Relaxed crystal structures

ZrV2O4 (P4122), relaxed in r2SCAN+U:
{"group": "P4_122", "cell": {"a": 6.124, "c": 8.677}, "sites": [["Zr", "4a", 0, 0.7146, 0], ["V", "4a", 0, 0.2446, 0], ["V", "4b", 0.5, 0.2712, 0], ["O", "8d", 0.2389, 0.9979, 0.0047], ["O", "8d", 0.2383, 0.4878, 0.9893]]}

ZrV2O4 (Fd-3m), relaxed in r2SCAN+U:
{"group": "Fd-3m", "origin": 2, "cell": {"a": 8.774}, "sites": [["Zr", "8a", 0.125, 0.125, 0.125], ["V", "16d", 0.5, 0.5, 0.5], ["O", "32e", 0.2553, 0.2553, 0.2553]]}

V3O4 (I41md), relaxed in HSE06:
{"group": "I4_1md", "cell": {"a": 6.332, "c": 6.995}, "sites": [["V", "4a", 0, 0, -0.25], ["V", "8b", 0, 0.2321, 0.3015], ["O", "8b", 0, 0.1893, 0.0088], ["O", "8b", 0, 0.2776, 0.5762]]}

ZrV10O16 (C222), relaxed in r2SCAN+U:
{"group": "C222", "cell": {"a": 8.401, "b": 8.53, "c": 8.615}, "sites": [["Zr", "2a", 0, 0, 0], ["V", "4k", 0.25, 0.25, 0.2655], ["V", "8l", 0.1153, 0.3799, 0.8789], ["V", "8l", 0.1315, 0.1325, 0.6246], ["O", "8l", 0.1155, 0.1128, 0.383], ["O", "8l", 0.1271, 0.3743, 0.1214], ["O", "8l", 0.1343, 0.1337, 0.8688], ["O", "8l", 0.1414, 0.3568, 0.6514]]}
